Relaxed structures from a DFT study of the Ge vacancy at the 30° Shockley partial in Ge (Fd-3m)

They can include metastable forms and reference structures, such as a clean host or a free molecule. Learned potentials proposed many of the starting structures, and made any amorphous part.

The defect in the dipole's cell (Ge575), relaxed in r2SCAN:
575
Lattice="21.4749 -19.7064 0.976 20.3655 19.7064 -0.8394 0 0 16.0607" pbc="T T T"
Ge 12.511 9.431 -0.34
Ge 28.773 10.235 -0.274
Ge 17.224 6.147 -0.163
Ge 26.491 6.961 -0.17
Ge 19.524 9.418 -0.153
Ge 26.468 9.409 -0.19
Ge 14.843 10.266 -0.238
Ge 14.859 12.748 -0.237
Ge 17.207 13.535 -0.151
Ge 17.28 3.688 -0.087
Ge 24.245 3.684 -0.057
Ge 24.186 6.138 -0.121
Ge 19.546 6.959 -0.129
Ge 21.845 10.232 -0.144
Ge 21.851 12.691 -0.123
Ge 24.168 13.51 -0.146
Ge 17.258 15.999 -0.089
Ge 24.205 15.967 -0.084
Ge 21.942 2.861 -0.038
Ge 19.602 16.814 -0.05
Ge 19.754 -0.415 0.096
Ge 15.204 0.404 0.079
Ge 22.056 0.405 0.08
Ge 19.893 -2.872 0.199
Ge 12.939 -0.433 0.156
Ge 12.972 -2.905 0.288
Ge 26.9 -2.851 0.281
Ge 29.332 -6.934 0.432
Ge 10.747 -6.31 0.46
Ge 31.66 -6.071 0.526
Ge 10.742 -3.902 0.459
Ge 31.671 -3.567 0.464
Ge 8.412 -7.036 0.585
Ge 6.143 -2.903 0.698
Ge 34.031 -2.806 0.843
Ge 6.207 -0.416 0.871
Ge 3.952 0.427 0.96
Ge 41.231 -0.416 1.053
Ge 38.918 0.422 1.081
Ge 34.195 -0.346 1.237
Ge 4.232 2.887 1.194
Ge 6.601 3.688 1.277
Ge 6.647 6.158 1.367
Ge 34.538 3.767 1.488
Ge 34.571 6.202 1.539
Ge 8.995 6.945 1.579
Ge 11.344 10.28 1.637
Ge 13.711 6.141 1.747
Ge 29.949 7.004 1.705
Ge 29.941 9.443 1.711
Ge 9.603 -0.658 1.793
Ge 11.436 2.81 1.754
Ge 32.229 3.009 1.757
Ge 13.755 3.673 1.835
Ge 27.653 6.166 1.838
Ge 16.037 6.97 1.821
Ge 16.022 9.438 1.786
Ge 18.354 10.245 1.844
Ge 25.314 10.224 1.829
Ge 25.313 12.674 1.845
Ge 18.46 2.865 1.948
Ge 27.685 3.719 1.917
Ge 20.713 6.137 1.892
Ge 23.026 6.954 1.887
Ge 23.001 9.408 1.863
Ge 18.367 12.709 1.862
Ge 20.696 13.522 1.887
Ge 23.071 16.807 1.941
Ge 25.403 2.872 1.966
Ge 20.773 3.68 1.959
Ge 20.746 15.982 1.951
Ge 16.295 -0.42 2.141
Ge 23.248 -0.414 2.09
Ge 30.051 -0.379 2.066
Ge 11.751 0.381 2.135
Ge 18.596 0.409 2.105
Ge 25.542 0.418 2.069
Ge 18.74 -16.824 2.171
Ge 21.069 -15.992 2.153
Ge 21.127 -13.533 2.239
Ge 21.074 -3.689 2.216
Ge 16.425 -2.878 2.229
Ge 23.388 -2.868 2.226
Ge 16.515 -12.694 2.3
Ge 23.456 -12.711 2.259
Ge 16.522 -10.244 2.33
Ge 23.476 -10.248 2.295
Ge 18.833 -9.422 2.291
Ge 25.806 -9.431 2.345
Ge 18.813 -6.966 2.281
Ge 25.799 -6.966 2.329
Ge 14.174 -6.172 2.347
Ge 21.127 -6.146 2.272
Ge 14.132 -3.715 2.293
Ge 28.09 -3.674 2.332
Ge 28.126 -6.14 2.411
Ge 9.583 -3.016 2.434
Ge 30.407 -2.806 2.407
Ge 32.21 0.644 2.364
Ge 30.492 -10.272 2.511
Ge 11.895 -9.473 2.457
Ge 11.883 -7.031 2.479
Ge 32.839 -6.937 2.566
Ge 7.258 -6.23 2.615
Ge 7.279 -3.789 2.653
Ge 35.188 -6.152 2.754
Ge 35.237 -3.686 2.822
Ge 7.579 0.372 2.796
Ge 37.603 -2.891 2.916
Ge 2.812 -0.424 2.945
Ge 0.52 0.419 2.987
Ge 37.87 -0.431 3.113
Ge 35.617 0.422 3.157
Ge 7.799 2.822 3.268
Ge 35.69 2.895 3.43
Ge 10.174 6.083 3.624
Ge 33.424 7.011 3.57
Ge 10.17 3.584 3.685
Ge 31.098 3.881 3.745
Ge 31.09 6.286 3.722
Ge 12.508 6.943 3.725
Ge 12.511 9.43 3.675
Ge 26.475 9.42 3.831
Ge 14.85 10.243 3.786
Ge 28.791 10.225 3.754
Ge 14.874 12.712 3.798
Ge 14.95 2.856 3.89
Ge 28.865 2.895 3.906
Ge 17.271 3.686 3.93
Ge 17.214 6.149 3.853
Ge 24.197 6.14 3.898
Ge 19.539 6.96 3.886
Ge 26.502 6.971 3.855
Ge 19.52 9.42 3.858
Ge 21.842 10.237 3.87
Ge 21.854 12.697 3.887
Ge 17.213 13.521 3.877
Ge 24.175 13.515 3.865
Ge 17.272 15.981 3.947
Ge 24.221 15.974 3.923
Ge 21.949 2.863 3.984
Ge 24.25 3.685 3.97
Ge 19.608 16.808 3.978
Ge 19.802 -0.412 4.109
Ge 26.644 -0.408 4.124
Ge 15.081 0.402 4.129
Ge 22.102 0.41 4.1
Ge 28.908 0.426 4.066
Ge 22.209 -16.819 4.153
Ge 17.628 -15.977 4.209
Ge 24.552 -15.989 4.183
Ge 17.599 -3.695 4.238
Ge 19.902 -2.868 4.214
Ge 12.771 -0.457 4.235
Ge 17.666 -13.522 4.286
Ge 24.614 -13.527 4.269
Ge 19.982 -12.702 4.258
Ge 26.955 -12.715 4.339
Ge 19.992 -10.243 4.294
Ge 15.366 -9.426 4.349
Ge 22.312 -9.425 4.3
Ge 15.347 -6.976 4.343
Ge 22.294 -6.966 4.289
Ge 24.616 -6.151 4.32
Ge 17.652 -6.15 4.29
Ge 24.567 -3.693 4.258
Ge 12.974 -2.906 4.311
Ge 26.881 -2.859 4.302
Ge 13.066 -10.267 4.436
Ge 26.983 -10.244 4.367
Ge 29.334 -6.945 4.443
Ge 29.323 -9.429 4.489
Ge 10.702 -6.182 4.486
Ge 31.671 -6.087 4.537
Ge 10.687 -3.718 4.491
Ge 31.684 -3.593 4.474
Ge 8.409 -7.032 4.609
Ge 6.185 -2.936 4.705
Ge 34.081 -2.856 4.829
Ge 6.394 -0.464 4.813
Ge 4.088 0.405 4.917
Ge 32.315 0.63 4.926
Ge 34.467 -0.422 5.148
Ge 41.233 -0.426 5.129
Ge 38.955 0.419 5.179
Ge 4.249 2.874 5.196
Ge 6.611 3.677 5.271
Ge 6.653 6.149 5.371
Ge 34.586 3.776 5.47
Ge 34.59 6.211 5.546
Ge 32.299 2.971 5.64
Ge 8.998 6.94 5.589
Ge 11.342 10.277 5.654
Ge 11.402 2.793 5.785
Ge 13.697 6.13 5.769
Ge 16.029 6.957 5.845
Ge 29.964 6.992 5.781
Ge 16.022 9.424 5.812
Ge 29.948 9.433 5.76
Ge 25.31 10.227 5.845
Ge 13.735 3.656 5.856
Ge 27.719 3.698 5.917
Ge 20.712 6.141 5.904
Ge 27.665 6.152 5.857
Ge 23.026 6.956 5.9
Ge 22.998 9.41 5.877
Ge 18.355 10.234 5.863
Ge 18.377 12.694 5.882
Ge 25.304 12.675 5.866
Ge 20.704 13.517 5.904
Ge 30.288 -0.356 5.984
Ge 18.461 2.868 5.961
Ge 25.425 2.866 5.985
Ge 20.771 3.685 5.973
Ge 20.76 15.976 5.968
Ge 23.086 16.806 5.953
Ge 16.331 -0.42 6.11
Ge 23.251 -0.414 6.145
Ge 18.623 0.413 6.092
Ge 25.55 0.412 6.143
Ge 18.755 -16.816 6.196
Ge 21.077 -15.982 6.18
Ge 21.073 -3.688 6.236
Ge 16.431 -2.877 6.237
Ge 23.385 -2.87 6.247
Ge 21.131 -13.523 6.259
Ge 16.53 -12.685 6.311
Ge 23.458 -12.701 6.278
Ge 16.527 -10.236 6.346
Ge 23.481 -10.239 6.312
Ge 18.837 -9.418 6.309
Ge 18.814 -6.964 6.301
Ge 25.809 -6.956 6.342
Ge 21.126 -6.145 6.291
Ge 14.138 -3.717 6.316
Ge 28.111 -3.658 6.342
Ge 11.575 0.354 6.258
Ge 25.812 -9.423 6.363
Ge 11.888 -7.033 6.447
Ge 14.18 -6.171 6.356
Ge 28.141 -6.129 6.42
Ge 30.445 -2.798 6.41
Ge 30.491 -10.279 6.525
Ge 11.897 -9.47 6.451
Ge 32.835 -6.943 6.588
Ge 7.251 -6.239 6.643
Ge 9.549 -3.007 6.582
Ge 7.255 -3.798 6.705
Ge 35.186 -6.167 6.774
Ge 35.24 -3.706 6.84
Ge 37.596 -2.889 6.937
Ge 2.9 -0.426 6.915
Ge 7.387 0.409 6.919
Ge 0.618 0.419 6.973
Ge 37.783 -0.42 7.171
Ge 35.506 0.461 7.208
Ge 9.526 -0.652 7.252
Ge 7.761 2.844 7.301
Ge 35.669 2.92 7.455
Ge 10.163 6.088 7.644
Ge 33.437 7.002 7.586
Ge 10.15 3.592 7.708
Ge 31.16 6.115 7.738
Ge 12.501 6.946 7.745
Ge 12.508 9.433 7.694
Ge 31.202 3.64 7.773
Ge 26.471 9.41 7.842
Ge 14.848 10.246 7.808
Ge 28.782 10.221 7.778
Ge 14.873 12.718 7.821
Ge 14.962 2.855 7.902
Ge 28.894 2.884 7.92
Ge 17.276 3.69 7.945
Ge 17.22 6.15 7.87
Ge 24.19 6.138 7.911
Ge 19.542 6.962 7.903
Ge 26.495 6.962 7.861
Ge 19.521 9.42 7.879
Ge 21.842 10.235 7.887
Ge 21.849 12.694 7.909
Ge 17.217 13.517 7.888
Ge 24.166 13.512 7.887
Ge 24.203 15.969 7.948
Ge 21.946 2.861 7.995
Ge 24.249 3.683 7.976
Ge 17.28 15.976 7.957
Ge 19.621 16.808 7.99
Ge 19.766 -0.413 8.136
Ge 26.834 -0.405 8.124
Ge 15.198 0.405 8.11
Ge 22.072 0.407 8.128
Ge 29.167 0.445 8.064
Ge 22.232 -16.816 8.165
Ge 17.623 -15.981 8.229
Ge 24.57 -15.989 8.19
Ge 19.897 -2.868 8.232
Ge 12.934 -0.433 8.187
Ge 17.665 -13.523 8.304
Ge 24.623 -13.527 8.279
Ge 19.981 -12.701 8.277
Ge 26.964 -12.721 8.35
Ge 19.996 -10.242 8.311
Ge 22.316 -9.421 8.317
Ge 22.303 -6.961 8.303
Ge 17.643 -6.149 8.308
Ge 24.626 -6.144 8.334
Ge 17.593 -3.692 8.256
Ge 24.582 -3.682 8.27
Ge 12.97 -2.906 8.32
Ge 26.907 -2.861 8.317
Ge 26.988 -10.247 8.381
Ge 15.362 -9.433 8.367
Ge 15.337 -6.981 8.362
Ge 13.053 -10.257 8.452
Ge 29.325 -9.427 8.503
Ge 29.333 -6.941 8.459
Ge 10.748 -6.311 8.494
Ge 10.74 -3.902 8.492
Ge 31.681 -3.577 8.499
Ge 8.415 -7.046 8.628
Ge 31.666 -6.076 8.556
Ge 6.141 -2.901 8.73
Ge 34.077 -2.85 8.833
Ge 6.199 -0.413 8.902
Ge 3.942 0.427 8.993
Ge 41.309 -0.426 9.107
Ge 39.031 0.416 9.149
Ge 34.393 -0.415 9.197
Ge 4.23 2.887 9.226
Ge 6.599 3.688 9.309
Ge 6.646 6.158 9.399
Ge 34.578 3.755 9.525
Ge 34.589 6.193 9.569
Ge 8.994 6.946 9.612
Ge 11.342 10.285 9.674
Ge 9.596 -0.656 9.822
Ge 11.432 2.81 9.784
Ge 32.321 2.887 9.841
Ge 13.708 6.141 9.779
Ge 29.985 6.935 9.76
Ge 16.023 9.433 9.832
Ge 29.957 9.394 9.757
Ge 13.751 3.673 9.866
Ge 27.713 3.704 9.915
Ge 20.711 6.138 9.921
Ge 27.668 6.151 9.855
Ge 16.036 6.966 9.86
Ge 23.024 6.954 9.915
Ge 23 9.409 9.892
Ge 18.354 10.241 9.882
Ge 25.313 10.223 9.858
Ge 18.369 12.703 9.904
Ge 25.312 12.674 9.875
Ge 20.697 13.518 9.925
Ge 18.458 2.864 9.977
Ge 25.427 2.863 9.984
Ge 20.771 3.681 9.987
Ge 20.749 15.977 9.993
Ge 23.073 16.807 9.979
Ge 23.301 -0.41 10.128
Ge 18.589 0.408 10.132
Ge 25.622 0.413 10.114
Ge 18.762 -16.82 10.209
Ge 21.084 -15.987 10.191
Ge 21.081 -3.684 10.248
Ge 16.289 -0.422 10.17
Ge 30.246 -0.362 10.196
Ge 11.745 0.381 10.165
Ge 21.135 -13.527 10.273
Ge 16.527 -12.693 10.332
Ge 23.462 -12.707 10.292
Ge 23.481 -10.244 10.327
Ge 18.838 -9.418 10.322
Ge 18.818 -6.963 10.312
Ge 21.133 -6.141 10.303
Ge 14.13 -3.719 10.325
Ge 16.423 -2.879 10.26
Ge 23.399 -2.865 10.258
Ge 16.527 -10.243 10.362
Ge 25.811 -9.428 10.376
Ge 25.804 -6.962 10.358
Ge 14.172 -6.176 10.38
Ge 28.133 -6.138 10.439
Ge 28.107 -3.671 10.36
Ge 30.49 -10.27 10.544
Ge 11.895 -9.479 10.493
Ge 11.881 -7.036 10.513
Ge 9.581 -3.014 10.464
Ge 30.429 -2.815 10.452
Ge 32.519 0.506 10.49
Ge 32.833 -6.928 10.607
Ge 7.255 -6.226 10.645
Ge 7.277 -3.785 10.684
Ge 35.183 -6.144 10.795
Ge 7.574 0.373 10.827
Ge 35.223 -3.671 10.859
Ge 37.608 -2.902 10.946
Ge 2.826 -0.426 10.996
Ge 0.54 0.416 11.05
Ge 35.717 0.387 11.147
Ge 37.956 -0.457 11.159
Ge 7.799 2.823 11.299
Ge 35.706 2.857 11.464
Ge 33.423 6.978 11.601
Ge 10.17 3.584 11.717
Ge 10.174 6.084 11.655
Ge 12.51 9.432 11.708
Ge 31.123 6.164 11.784
Ge 12.507 6.945 11.758
Ge 28.789 10.22 11.772
Ge 14.844 10.255 11.825
Ge 14.862 12.732 11.841
Ge 14.948 2.855 11.919
Ge 28.861 2.901 11.918
Ge 31.16 3.711 11.855
Ge 17.215 6.144 11.886
Ge 24.198 6.137 11.92
Ge 19.538 6.958 11.917
Ge 26.506 6.959 11.872
Ge 19.521 9.418 11.892
Ge 26.476 9.411 11.855
Ge 21.843 10.235 11.901
Ge 21.856 12.694 11.922
Ge 17.207 13.523 11.914
Ge 24.176 13.513 11.897
Ge 21.953 2.862 12.005
Ge 17.27 3.682 11.961
Ge 24.257 3.681 11.985
Ge 17.257 15.983 11.987
Ge 24.223 15.972 11.957
Ge 19.598 16.806 12.014
Ge 19.8 -0.415 12.128
Ge 22.102 0.407 12.112
Ge 22.217 -16.818 12.191
Ge 17.632 -15.978 12.248
Ge 24.557 -15.988 12.219
Ge 19.9 -2.871 12.242
Ge 26.757 -0.395 12.179
Ge 15.075 0.401 12.157
Ge 29.055 0.465 12.169
Ge 17.668 -13.526 12.322
Ge 24.617 -13.525 12.303
Ge 19.985 -12.701 12.293
Ge 19.994 -10.242 12.327
Ge 22.317 -9.42 12.332
Ge 22.302 -6.959 12.321
Ge 17.649 -6.157 12.32
Ge 17.596 -3.7 12.268
Ge 24.585 -3.678 12.289
Ge 12.972 -2.908 12.341
Ge 26.914 -2.846 12.336
Ge 12.767 -0.458 12.263
Ge 26.956 -12.714 12.373
Ge 26.984 -10.241 12.399
Ge 15.361 -9.441 12.381
Ge 15.343 -6.986 12.375
Ge 24.629 -6.14 12.351
Ge 13.061 -10.288 12.468
Ge 29.32 -9.428 12.524
Ge 29.326 -6.942 12.477
Ge 10.7 -6.183 12.516
Ge 10.684 -3.717 12.522
Ge 31.656 -3.591 12.525
Ge 8.408 -7.035 12.633
Ge 31.652 -6.087 12.583
Ge 6.184 -2.931 12.736
Ge 33.988 -2.741 12.788
Ge 6.399 -0.462 12.85
Ge 34.001 -0.199 12.786
Ge 4.096 0.406 12.961
Ge 41.223 -0.429 13.187
Ge 38.938 0.418 13.242
Ge 4.254 2.876 13.231
Ge 6.615 3.678 13.305
Ge 6.656 6.151 13.404
Ge 34.454 3.618 13.504
Ge 34.53 6.106 13.572
Ge 9.001 6.943 13.621
Ge 11.343 10.281 13.687
Ge 32.156 2.56 13.805
Ge 11.404 2.792 13.815
Ge 13.699 6.128 13.798
Ge 29.954 6.984 13.783
Ge 16.022 9.426 13.841
Ge 29.943 9.43 13.772
Ge 13.737 3.655 13.886
Ge 27.714 3.695 13.946
Ge 20.714 6.138 13.932
Ge 27.654 6.147 13.882
Ge 16.03 6.957 13.875
Ge 23.028 6.952 13.925
Ge 22.999 9.407 13.905
Ge 18.355 10.235 13.895
Ge 25.311 10.221 13.871
Ge 18.374 12.697 13.915
Ge 25.306 12.67 13.894
Ge 20.703 13.516 13.936
Ge 18.463 2.864 13.988
Ge 25.417 2.87 14.007
Ge 20.774 3.681 13.998
Ge 20.756 15.976 14
Ge 23.084 16.805 13.984
Ge 16.328 -0.422 14.135
Ge 30.527 -0.045 14.134
Ge 18.619 0.409 14.112
Ge 25.533 0.414 14.137
Ge 18.753 -16.816 14.232
Ge 21.078 -15.981 14.215
Ge 23.236 -0.417 14.152
Ge 21.134 -13.52 14.293
Ge 16.485 -12.744 14.343
Ge 23.463 -12.693 14.311
Ge 23.49 -10.226 14.343
Ge 18.82 -9.442 14.339
Ge 18.802 -6.98 14.331
Ge 21.12 -6.155 14.32
Ge 14.136 -3.719 14.345
Ge 21.067 -3.694 14.263
Ge 16.428 -2.88 14.266
Ge 23.384 -2.873 14.272
Ge 11.578 0.354 14.289
Ge 16.501 -10.276 14.376
Ge 25.825 -9.403 14.394
Ge 25.829 -6.924 14.375
Ge 14.178 -6.176 14.385
Ge 28.168 -3.574 14.377
Ge 11.893 -9.478 14.477
Ge 11.885 -7.038 14.475
Ge 28.172 -6.078 14.456
Ge 30.523 -2.625 14.459
Ge 30.492 -10.274 14.557
Ge 32.827 -6.935 14.619
Ge 9.55 -3.006 14.612
Ge 7.249 -6.234 14.664
Ge 7.256 -3.795 14.732
Ge 35.153 -6.088 14.786
Ge 35.172 -3.586 14.842
Ge 37.551 -2.861 14.955
Ge 2.897 -0.427 14.955
Ge 0.611 0.418 15.016
Ge 7.395 0.409 14.951
Ge 37.58 -0.384 15.144
Ge 35.191 0.476 15.143
Ge 9.532 -0.652 15.285
Ge 7.766 2.845 15.333
Ge 35.617 2.893 15.497
Ge 33.418 6.983 15.605
Ge 10.154 3.592 15.738
Ge 10.166 6.089 15.674
Ge 31.129 3.694 15.763
Ge 31.12 6.158 15.756
Ge 12.504 6.945 15.773
Ge 14.966 2.854 15.931
Ge 29.029 0.448 16.036
Ge 28.839 2.901 15.987
Ge 26.73 -0.401 16.14
Ge 22.232 -16.817 16.197
Ge 24.57 -15.988 16.222
Ge 17.586 -15.997 16.254
Ge 17.645 -13.54 16.334
Ge 24.625 -13.525 16.31
Ge 19.967 -12.709 16.305
Ge 19.988 -10.25 16.341
Ge 22.31 -9.425 16.346
Ge 22.298 -6.965 16.333
Ge 17.639 -6.154 16.337
Ge 17.589 -3.696 16.284
Ge 24.574 -3.684 16.298
Ge 26.965 -12.718 16.38
Ge 26.988 -10.243 16.412
Ge 15.355 -9.442 16.395
Ge 15.332 -6.987 16.39
Ge 24.623 -6.144 16.364
Ge 13.046 -10.268 16.476
Ge 29.324 -9.423 16.534
